Relaxed structures from a DFT study of O on C's site at the antiphase boundary on (110) in SiC (F-43m)

They can include metastable forms and reference structures, such as a clean host or a free molecule. Learned potentials proposed many of the starting structures, and made any amorphous part.

A guest at one site (C175OSi176), relaxed in r2SCAN:
352
Lattice="6.1609 -8.7129 0 6.1609 8.7129 0 0 0 34.0665" pbc="T T T"
Si 4.622 -6.328 0.673
Si 7.702 -6.328 0.673
C 6.162 -5.239 0.68
Si 1.541 -1.972 0.673
Si 4.622 -1.972 0.673
Si 7.702 -1.972 0.673
Si 10.783 -1.972 0.673
C 3.081 -0.882 0.68
C 6.162 -0.882 0.68
C 9.242 -0.882 0.68
Si 4.622 2.385 0.673
Si 7.702 2.385 0.673
C 3.082 3.474 0.68
C 6.162 3.474 0.68
C 9.242 3.474 0.68
C 6.162 7.831 0.68
Si 6.162 -8.504 2.225
Si 3.081 -4.148 2.224
Si 6.162 -4.148 2.224
Si 9.242 -4.148 2.225
C 4.622 -3.06 2.208
C 7.702 -3.06 2.208
Si 3.082 0.209 2.225
Si 6.162 0.209 2.224
Si 9.242 0.209 2.224
C 1.541 1.297 2.209
C 4.622 1.297 2.208
C 7.702 1.297 2.208
C 10.783 1.297 2.208
Si 6.162 4.565 2.224
C 4.622 5.653 2.208
C 7.702 5.653 2.208
Si 4.622 -6.327 3.742
Si 7.702 -6.327 3.743
Si 1.541 -1.971 3.742
Si 4.622 -1.971 3.741
Si 7.702 -1.971 3.742
Si 10.783 -1.971 3.742
Si 4.622 2.385 3.742
Si 7.702 2.385 3.741
C 6.162 -5.24 3.778
C 3.081 -0.884 3.778
C 6.162 -0.884 3.777
C 9.242 -0.884 3.777
C 3.082 3.473 3.778
C 6.162 3.473 3.777
C 9.242 3.473 3.777
C 6.162 7.829 3.778
Si 6.162 -8.5 5.331
Si 3.081 -4.144 5.33
Si 6.162 -4.144 5.33
Si 9.242 -4.144 5.331
C 4.622 -3.062 5.255
C 7.702 -3.063 5.256
Si 3.082 0.213 5.33
Si 6.162 0.212 5.33
Si 9.242 0.212 5.33
C 1.541 1.294 5.258
C 4.622 1.294 5.256
C 7.702 1.294 5.255
C 10.783 1.294 5.256
Si 6.162 4.569 5.33
C 4.622 5.651 5.256
C 7.702 5.651 5.256
Si 4.622 -6.338 6.781
Si 7.702 -6.337 6.784
Si 1.541 -1.981 6.781
Si 4.622 -1.982 6.78
Si 7.702 -1.982 6.781
Si 10.782 -1.982 6.782
Si 4.622 2.375 6.781
Si 7.702 2.375 6.78
C 6.162 -5.244 6.911
C 3.081 -0.887 6.911
C 6.162 -0.888 6.91
C 9.242 -0.888 6.911
C 3.082 3.468 6.913
C 6.162 3.469 6.911
C 9.242 3.469 6.91
C 6.162 7.826 6.913
C 6.162 -4.558 8.398
C 3.081 -0.2 8.398
C 6.162 -0.202 8.397
C 9.242 -0.202 8.398
C 3.081 4.155 8.4
C 6.162 4.156 8.397
C 9.242 4.156 8.396
C 6.162 8.513 8.4
Si 4.622 -3.464 8.527
Si 7.702 -3.463 8.528
Si 1.541 0.894 8.534
Si 4.623 0.892 8.528
Si 7.702 0.893 8.527
Si 10.782 0.893 8.528
Si 4.622 5.249 8.529
Si 7.702 5.25 8.527
Si 6.159 -5.657 9.978
Si 3.083 -1.301 9.976
Si 6.162 -1.302 9.977
Si 9.243 -1.302 9.978
Si 3.083 3.055 9.98
Si 6.162 3.055 9.977
Si 9.243 3.056 9.976
Si 6.161 7.412 9.979
C 4.622 -2.383 10.051
C 7.703 -2.385 10.055
C 1.541 1.975 10.065
C 4.623 1.974 10.052
C 7.703 1.973 10.052
C 10.782 1.974 10.053
C 4.622 6.329 10.055
C 7.702 6.331 10.053
C 6.162 -4.563 11.53
C 3.081 -0.202 11.529
C 6.163 -0.206 11.529
C 9.243 -0.205 11.53
C 3.083 4.15 11.536
C 6.162 4.151 11.53
C 9.243 4.152 11.528
C 6.159 8.51 11.535
Si 4.621 -3.475 11.564
Si 7.702 -3.478 11.571
Si 1.54 0.875 11.576
Si 4.624 0.88 11.563
Si 7.702 0.88 11.566
Si 10.78 0.884 11.565
Si 4.625 5.239 11.568
Si 7.702 5.237 11.566
Si 6.162 -5.651 13.077
C 4.618 -2.381 13.095
C 7.705 -2.387 13.1
Si 3.08 -1.3 13.071
Si 6.165 -1.298 13.08
Si 9.239 -1.294 13.081
C 1.543 1.974 13.131
C 4.623 1.968 13.1
C 7.703 1.97 13.097
C 10.784 1.973 13.103
Si 3.084 3.058 13.08
Si 6.166 3.059 13.08
Si 9.236 3.062 13.078
C 4.621 6.328 13.109
C 7.7 6.33 13.099
Si 6.169 7.42 13.083
C 6.161 -4.539 14.592
Si 4.602 -3.467 14.637
Si 7.703 -3.471 14.628
C 3.093 -0.213 14.626
C 6.17 -0.21 14.623
C 9.245 -0.207 14.625
Si 1.568 0.824 14.58
Si 4.637 0.872 14.629
Si 7.705 0.884 14.629
Si 10.779 0.88 14.633
C 3.066 4.126 14.639
C 6.157 4.148 14.626
C 9.23 4.153 14.616
Si 4.622 5.233 14.642
Si 7.696 5.238 14.626
C 6.176 8.526 14.644
Si 5.828 -5.413 16.169
C 4.622 -2.375 16.169
C 7.703 -2.389 16.169
Si 3.09 -1.302 16.169
Si 6.161 -1.291 16.169
Si 9.246 -1.29 16.169
O 1.748 1.82 16.169
C 4.628 1.958 16.169
C 7.696 1.971 16.169
C 10.75 1.952 16.169
Si 3.161 3.078 16.169
Si 6.165 3.063 16.169
Si 9.23 3.08 16.169
C 4.621 6.329 16.169
C 7.702 6.329 16.169
Si 6.16 7.415 16.169
C 6.161 -4.539 17.745
Si 4.602 -3.467 17.7
Si 7.703 -3.471 17.709
C 3.093 -0.213 17.711
C 6.17 -0.21 17.714
C 9.245 -0.207 17.713
Si 4.637 0.872 17.708
Si 7.705 0.884 17.709
Si 10.779 0.88 17.704
C 3.066 4.126 17.698
C 6.157 4.148 17.712
C 9.23 4.153 17.721
Si 4.622 5.233 17.695
Si 7.696 5.238 17.711
C 6.176 8.526 17.693
Si 1.568 0.824 17.757
C 4.618 -2.381 19.243
C 7.705 -2.387 19.238
C 1.543 1.974 19.206
C 4.623 1.968 19.237
C 7.703 1.97 19.24
C 10.784 1.973 19.235
C 4.621 6.328 19.229
C 7.7 6.33 19.239
Si 6.162 -5.651 19.26
Si 3.08 -1.3 19.267
Si 6.165 -1.298 19.258
Si 9.239 -1.294 19.256
Si 3.084 3.058 19.258
Si 6.166 3.059 19.258
Si 9.236 3.062 19.26
Si 6.169 7.42 19.255
C 6.162 -4.563 20.807
Si 4.621 -3.475 20.773
Si 7.702 -3.478 20.767
C 3.081 -0.202 20.808
C 6.163 -0.206 20.809
C 9.243 -0.205 20.807
Si 1.54 0.875 20.761
Si 4.624 0.88 20.775
Si 7.702 0.88 20.771
Si 10.78 0.884 20.772
C 3.083 4.15 20.801
C 6.162 4.151 20.807
C 9.243 4.152 20.81
Si 4.625 5.239 20.769
Si 7.702 5.237 20.771
C 6.159 8.51 20.803
C 4.622 -2.383 22.286
C 7.703 -2.385 22.282
C 1.541 1.975 22.273
C 4.623 1.974 22.285
C 7.703 1.973 22.285
C 10.782 1.974 22.285
C 4.622 6.329 22.282
C 7.702 6.331 22.284
Si 6.159 -5.657 22.36
Si 3.083 -1.301 22.361
Si 6.162 -1.302 22.361
Si 9.243 -1.302 22.359
Si 3.083 3.055 22.357
Si 6.162 3.055 22.361
Si 9.243 3.056 22.361
Si 6.161 7.412 22.359
Si 4.622 -3.464 23.81
Si 7.702 -3.463 23.809
Si 1.541 0.894 23.804
Si 4.623 0.892 23.81
Si 7.702 0.893 23.81
Si 10.782 0.893 23.809
Si 4.622 5.249 23.808
Si 7.702 5.25 23.81
C 6.162 -4.558 23.94
C 3.081 -0.2 23.939
C 6.163 -0.202 23.94
C 9.242 -0.202 23.94
C 3.081 4.155 23.937
C 6.162 4.156 23.94
C 9.242 4.156 23.941
C 6.162 8.513 23.937
C 6.162 -5.244 25.426
C 3.081 -0.887 25.426
C 6.162 -0.888 25.427
C 9.242 -0.888 25.427
C 3.082 3.468 25.425
C 6.162 3.469 25.427
C 9.242 3.469 25.428
C 6.162 7.826 25.425
Si 4.622 -6.338 25.557
Si 7.702 -6.337 25.554
Si 1.541 -1.981 25.556
Si 4.622 -1.982 25.557
Si 7.702 -1.982 25.557
Si 10.783 -1.982 25.556
Si 4.622 2.375 25.556
Si 7.702 2.375 25.557
Si 6.162 -8.5 27.006
Si 3.081 -4.144 27.008
Si 6.162 -4.144 27.007
Si 9.242 -4.144 27.006
Si 3.082 0.213 27.007
Si 6.162 0.212 27.008
Si 9.242 0.212 27.007
Si 6.162 4.569 27.007
C 4.622 -3.062 27.082
C 7.702 -3.063 27.082
C 1.541 1.294 27.079
C 4.622 1.294 27.082
C 7.702 1.294 27.082
C 10.783 1.294 27.082
C 4.622 5.651 27.081
C 7.702 5.651 27.081
Si 4.622 -6.327 28.596
Si 7.702 -6.327 28.594
C 6.162 -5.24 28.56
Si 1.541 -1.971 28.596
Si 4.622 -1.971 28.596
Si 7.702 -1.971 28.596
Si 10.783 -1.971 28.595
C 3.082 -0.884 28.56
C 6.162 -0.884 28.56
C 9.242 -0.884 28.56
Si 4.622 2.385 28.596
Si 7.702 2.385 28.596
C 3.082 3.473 28.559
C 6.162 3.473 28.56
C 9.242 3.473 28.56
C 6.162 7.829 28.559
Si 6.162 -8.504 30.112
Si 3.082 -4.148 30.113
Si 6.162 -4.148 30.113
Si 9.242 -4.148 30.113
C 4.622 -3.06 30.13
C 7.702 -3.06 30.129
Si 3.082 0.209 30.113
Si 6.162 0.209 30.113
Si 9.242 0.209 30.113
C 1.541 1.297 30.129
C 4.622 1.297 30.129
C 7.702 1.297 30.13
C 10.783 1.297 30.129
Si 6.162 4.565 30.113
C 4.622 5.653 30.129
C 7.702 5.653 30.129
Si 4.622 -6.328 31.664
Si 7.702 -6.328 31.664
C 6.162 -5.239 31.657
Si 1.541 -1.972 31.664
Si 4.622 -1.972 31.664
Si 7.702 -1.972 31.664
Si 10.783 -1.972 31.664
C 3.082 -0.882 31.657
C 6.162 -0.882 31.657
C 9.242 -0.882 31.657
Si 4.622 2.385 31.664
Si 7.702 2.385 31.664
C 3.082 3.474 31.657
C 6.162 3.474 31.657
C 9.242 3.474 31.657
C 6.162 7.831 31.657
Si 6.162 -8.505 33.202
Si 3.081 -4.149 33.202
Si 6.162 -4.149 33.202
Si 9.242 -4.149 33.202
C 4.622 -3.06 33.202
C 7.702 -3.06 33.202
Si 3.082 0.208 33.202
Si 6.162 0.208 33.202
Si 9.242 0.208 33.202
C 1.541 1.297 33.202
C 4.622 1.297 33.202
C 7.702 1.297 33.202
C 10.783 1.297 33.202
Si 6.162 4.564 33.202
C 4.622 5.653 33.202
C 7.702 5.653 33.202

A guest at one site (C175OSi176), relaxed in r2SCAN:
352
Lattice="6.1609 -8.7129 0 6.1609 8.7129 0 0 0 34.0665" pbc="T T T"
Si 4.621 -6.326 0.672
Si 7.701 -6.326 0.672
C 6.161 -5.237 0.679
Si 1.54 -1.97 0.672
Si 4.621 -1.97 0.672
Si 7.701 -1.97 0.671
Si 10.782 -1.97 0.672
C 3.081 -0.881 0.679
C 6.161 -0.881 0.679
C 9.242 -0.881 0.679
Si 4.621 2.386 0.672
Si 7.701 2.386 0.672
C 3.081 3.476 0.679
C 6.161 3.476 0.679
C 9.241 3.476 0.679
C 6.161 7.832 0.679
Si 6.161 -8.501 2.222
Si 3.081 -4.145 2.222
Si 6.161 -4.145 2.222
Si 9.242 -4.145 2.222
C 4.621 -3.057 2.206
C 7.701 -3.057 2.206
Si 3.081 0.212 2.222
Si 6.161 0.212 2.222
Si 9.242 0.212 2.222
C 1.54 1.3 2.206
C 4.621 1.3 2.206
C 7.701 1.3 2.206
C 10.782 1.3 2.206
Si 6.161 4.568 2.222
C 4.621 5.656 2.206
C 7.701 5.656 2.207
Si 4.621 -6.323 3.739
Si 7.701 -6.323 3.738
Si 1.54 -1.967 3.739
Si 4.621 -1.967 3.739
Si 7.701 -1.967 3.738
Si 10.782 -1.967 3.739
Si 4.621 2.39 3.739
Si 7.701 2.389 3.739
C 6.161 -5.236 3.775
C 3.081 -0.88 3.775
C 6.161 -0.88 3.775
C 9.242 -0.88 3.775
C 3.081 3.477 3.775
C 6.161 3.476 3.775
C 9.241 3.476 3.775
C 6.161 7.833 3.775
Si 6.161 -8.495 5.326
Si 3.081 -4.139 5.327
Si 6.161 -4.139 5.326
Si 9.242 -4.139 5.326
C 4.621 -3.057 5.253
C 7.701 -3.057 5.252
Si 3.08 0.218 5.326
Si 6.161 0.217 5.326
Si 9.242 0.217 5.326
C 1.54 1.299 5.252
C 4.621 1.299 5.253
C 7.701 1.299 5.253
C 10.782 1.299 5.253
Si 6.161 4.574 5.327
C 4.621 5.656 5.253
C 7.701 5.656 5.253
Si 4.621 -6.331 6.776
Si 7.701 -6.331 6.775
Si 1.54 -1.975 6.777
Si 4.621 -1.975 6.776
Si 7.701 -1.975 6.776
Si 10.782 -1.975 6.776
Si 4.621 2.381 6.776
Si 7.701 2.381 6.776
C 6.161 -5.237 6.906
C 3.08 -0.881 6.907
C 6.161 -0.881 6.907
C 9.242 -0.881 6.907
C 3.081 3.476 6.906
C 6.161 3.475 6.907
C 9.241 3.475 6.907
C 6.161 7.832 6.907
C 6.161 -4.549 8.392
C 3.08 -0.192 8.394
C 6.161 -0.193 8.393
C 9.242 -0.193 8.393
C 3.081 4.164 8.392
C 6.161 4.163 8.393
C 9.241 4.163 8.393
C 6.162 8.52 8.394
Si 4.62 -3.456 8.523
Si 7.701 -3.455 8.522
Si 1.54 0.902 8.521
Si 4.621 0.901 8.523
Si 7.701 0.901 8.523
Si 10.782 0.901 8.523
Si 4.622 5.257 8.523
Si 7.701 5.258 8.524
Si 6.159 -5.647 9.969
C 4.62 -2.373 10.047
C 7.701 -2.373 10.047
Si 3.081 -1.292 9.972
Si 6.16 -1.292 9.972
Si 9.242 -1.292 9.972
C 1.54 1.986 10.046
C 4.621 1.983 10.047
C 7.701 1.982 10.048
C 10.782 1.983 10.047
Si 3.083 3.066 9.969
Si 6.161 3.064 9.973
Si 9.242 3.064 9.973
C 4.622 6.34 10.047
Si 6.161 7.42 9.972
C 7.701 6.339 10.05
C 6.159 -4.548 11.522
C 3.08 -0.193 11.526
C 6.16 -0.195 11.524
C 9.242 -0.195 11.524
C 3.083 4.165 11.522
C 6.161 4.161 11.527
C 9.241 4.161 11.527
C 6.161 8.52 11.526
Si 4.616 -3.461 11.56
Si 7.701 -3.464 11.561
Si 1.54 0.889 11.554
Si 4.622 0.892 11.558
Si 7.701 0.89 11.561
Si 10.781 0.892 11.558
Si 7.701 5.246 11.564
Si 4.625 5.252 11.56
Si 6.158 -5.638 13.064
C 4.615 -2.369 13.098
C 7.701 -2.371 13.091
Si 3.069 -1.282 13.077
Si 6.161 -1.284 13.076
Si 9.242 -1.284 13.076
C 1.54 1.991 13.087
C 4.619 1.98 13.095
C 7.701 1.978 13.094
C 10.784 1.98 13.095
Si 3.083 3.075 13.064
Si 6.164 3.067 13.076
Si 9.238 3.067 13.076
C 4.626 6.344 13.098
C 7.701 6.336 13.099
Si 6.172 7.431 13.077
Si 1.54 0.867 14.55
C 6.164 -4.549 14.608
Si 4.613 -3.463 14.63
Si 7.701 -3.454 14.618
C 3.069 -0.18 14.64
C 6.159 -0.198 14.623
C 9.243 -0.198 14.623
Si 4.623 0.887 14.629
Si 7.701 0.89 14.627
Si 10.779 0.887 14.629
C 3.077 4.164 14.608
C 6.16 4.154 14.622
C 9.242 4.154 14.622
Si 7.701 5.242 14.629
Si 4.629 5.25 14.63
C 6.173 8.533 14.64
O 1.54 2.109 15.978
Si 6.098 -5.585 16.14
Si 3.144 3.128 16.14
C 4.621 -2.382 16.165
C 7.701 -2.38 16.165
Si 3.085 -1.295 16.168
Si 6.156 -1.287 16.167
Si 9.246 -1.287 16.167
C 4.594 1.971 16.165
C 7.701 1.974 16.167
C 10.809 1.971 16.165
Si 6.154 3.071 16.167
Si 9.248 3.071 16.167
C 4.62 6.331 16.165
C 7.701 6.332 16.17
Si 6.157 7.418 16.168
C 6.179 -4.581 17.698
Si 4.619 -3.482 17.696
Si 7.701 -3.47 17.705
C 3.107 -0.23 17.717
C 6.161 -0.205 17.711
C 9.242 -0.205 17.711
Si 4.625 0.879 17.705
Si 7.701 0.883 17.709
Si 10.778 0.879 17.705
C 3.063 4.132 17.698
C 6.159 4.146 17.712
C 9.244 4.146 17.712
Si 4.622 5.231 17.696
Si 7.701 5.232 17.71
C 6.135 8.483 17.717
Si 1.54 0.677 17.986
C 4.63 -2.402 19.24
C 7.701 -2.39 19.235
C 4.617 1.967 19.237
C 7.701 1.969 19.24
C 10.786 1.967 19.237
C 4.612 6.31 19.24
C 7.701 6.311 19.243
Si 6.162 -5.654 19.26
Si 3.079 -1.316 19.276
Si 6.163 -1.3 19.257
Si 9.24 -1.3 19.257
C 1.54 1.982 19.264
Si 3.08 3.059 19.26
Si 6.163 3.057 19.26
Si 9.239 3.057 19.26
Si 6.163 7.397 19.276
C 6.163 -4.571 20.808
Si 4.624 -3.486 20.779
Si 7.701 -3.483 20.768
C 3.087 -0.215 20.818
C 6.162 -0.211 20.807
C 9.241 -0.211 20.807
Si 1.54 0.858 20.789
Si 4.623 0.875 20.778
Si 7.701 0.876 20.771
Si 10.78 0.875 20.778
C 3.078 4.142 20.808
C 6.159 4.144 20.811
C 9.244 4.144 20.811
Si 4.618 5.227 20.779
Si 7.701 5.225 20.777
C 6.154 8.498 20.818
C 4.623 -2.392 22.288
C 7.701 -2.39 22.283
C 1.54 1.964 22.296
C 4.621 1.967 22.288
C 7.701 1.967 22.286
C 10.782 1.967 22.288
C 4.619 6.321 22.288
C 7.701 6.323 22.288
Si 6.161 -5.666 22.364
Si 3.084 -1.31 22.369
Si 6.161 -1.307 22.361
Si 9.242 -1.307 22.361
Si 3.081 3.046 22.364
Si 6.16 3.049 22.364
Si 9.243 3.049 22.364
Si 6.157 7.402 22.369
Si 4.621 -3.471 23.813
Si 7.701 -3.468 23.811
Si 1.54 0.885 23.82
Si 4.621 0.886 23.812
Si 7.701 0.887 23.812
Si 10.782 0.886 23.812
Si 4.62 5.242 23.813
Si 7.701 5.243 23.814
C 6.162 -4.563 23.942
C 3.081 -0.208 23.946
C 6.161 -0.207 23.941
C 9.241 -0.207 23.941
C 3.08 4.15 23.942
C 6.161 4.15 23.943
C 9.241 4.15 23.943
C 6.161 8.505 23.946
C 6.161 -5.249 25.429
C 3.081 -0.893 25.432
C 6.161 -0.893 25.429
C 9.242 -0.893 25.429
C 3.08 3.464 25.429
C 6.161 3.464 25.43
C 9.242 3.464 25.43
C 6.161 7.819 25.432
Si 4.621 -6.343 25.559
Si 7.701 -6.343 25.561
Si 1.54 -1.987 25.561
Si 4.621 -1.987 25.56
Si 7.701 -1.986 25.558
Si 10.782 -1.987 25.56
Si 4.621 2.37 25.559
Si 7.701 2.37 25.559
Si 6.161 -8.505 27.011
Si 3.081 -4.148 27.01
Si 6.161 -4.148 27.009
Si 9.241 -4.148 27.009
Si 3.08 0.208 27.011
Si 6.161 0.208 27.009
Si 9.242 0.208 27.009
Si 6.161 4.565 27.01
C 4.621 -3.067 27.085
C 7.701 -3.066 27.083
C 1.54 1.29 27.086
C 4.621 1.29 27.084
C 7.701 1.29 27.084
C 10.782 1.29 27.084
C 4.621 5.646 27.085
C 7.701 5.646 27.085
Si 4.621 -6.33 28.597
Si 7.701 -6.33 28.598
C 6.161 -5.243 28.562
Si 1.54 -1.974 28.598
Si 4.621 -1.974 28.597
Si 7.701 -1.974 28.596
Si 10.782 -1.974 28.597
C 3.081 -0.887 28.563
C 6.161 -0.887 28.561
C 9.242 -0.887 28.561
Si 4.621 2.383 28.597
Si 7.701 2.383 28.597
C 3.081 3.47 28.562
C 6.161 3.469 28.562
C 9.242 3.469 28.562
C 6.161 7.826 28.563
Si 6.161 -8.506 30.114
Si 3.081 -4.149 30.114
Si 6.161 -4.149 30.113
Si 9.242 -4.149 30.113
C 4.621 -3.061 30.131
C 7.701 -3.061 30.13
Si 3.081 0.207 30.114
Si 6.161 0.207 30.113
Si 9.242 0.207 30.113
C 1.54 1.295 30.132
C 4.621 1.295 30.131
C 7.701 1.295 30.131
C 10.782 1.295 30.131
Si 6.161 4.564 30.114
C 4.621 5.651 30.131
C 7.701 5.651 30.131
Si 4.621 -6.329 31.664
Si 7.701 -6.329 31.664
C 6.161 -5.239 31.658
Si 1.54 -1.972 31.664
Si 4.621 -1.972 31.664
Si 7.701 -1.972 31.664
Si 10.782 -1.972 31.664
C 3.081 -0.883 31.658
C 6.161 -0.883 31.658
C 9.242 -0.883 31.658
Si 4.621 2.384 31.664
Si 7.701 2.384 31.664
C 3.081 3.474 31.658
C 6.161 3.474 31.658
C 9.242 3.474 31.658
C 6.161 7.83 31.658
Si 6.161 -8.504 33.201
Si 3.081 -4.148 33.201
Si 6.161 -4.148 33.201
Si 9.242 -4.148 33.201
C 4.621 -3.059 33.202
C 7.701 -3.059 33.202
Si 3.081 0.208 33.201
Si 6.161 0.208 33.201
Si 9.242 0.208 33.201
C 1.54 1.297 33.202
C 4.621 1.297 33.202
C 7.701 1.297 33.202
C 10.782 1.297 33.202
Si 6.161 4.565 33.201
C 4.621 5.654 33.202
C 7.701 5.653 33.202
